Computed properties of YZn4In (Cmmm)

YZn4In was built from YCu4Ga (Cmmm; itself a constructed crystal) by replacing Cu by Zn, then replacing Ga by In.

r2SCAN: meta-GGA DFT (VASP), gave the structure
PBEsol: plane-wave DFT (VASP), relaxed for itself
PET-OMat-S: machine-learned potential, relaxed for itself

Computing times, on virtual CPUs of a shared Intel Xeon server
Method | k-points | One run
r2SCAN (VASP) | 8×8×8 | not given
r2SCAN (GPAW) | 8×8×8 | 5.1 min on 8 CPUs
PBEsol (VASP) | 8×8×8 | not given
rMS-RPBEl (VASP) | 8×8×8 | not given
PET-OMat-S | n/a | under 1 s on 1 CPU
One run is the wall time to compute the 6-atom cell from scratch, at fixed geometry with those k-points, plus any analysis of its bands, orbitals and charges, which differs between methods.

The density of states is a broadened average over interpolated bands, and can be 20% or more from the value at the Fermi level itself.

{"space_group": "Cmmm (No. 65)", "abc_angstrom": [5.236, 9.863, 4.232], "angles": [90, 90, 90], "sites": [["Zn", "4f", 0.25, 0.25, 0.5], ["Zn", "4i", 0, 0.3088, 0], ["In", "2c", 0, 0.5, 0.5], ["Y", "2a", 0, 0, 0]]}

Method | Formation energy (eV/atom) | Volume per atom (Å³) | Bulk modulus (GPa) | Density of states at E_F (states/eV per atom)
r2SCAN | −0.301 | 18.21 | n/a | 0.28
PBEsol | −0.264 | 17.83 | n/a | 0.31
PET-OMat-S | −0.247 | 18.82 | 70 | n/a

It has no band gap in r2SCAN, and the states at the Fermi level are mainly Y d and Zn p.

At 0 K, PET-OMat-S finds it unstable, with imaginary vibration at the zone centre (down to 28i cm⁻¹).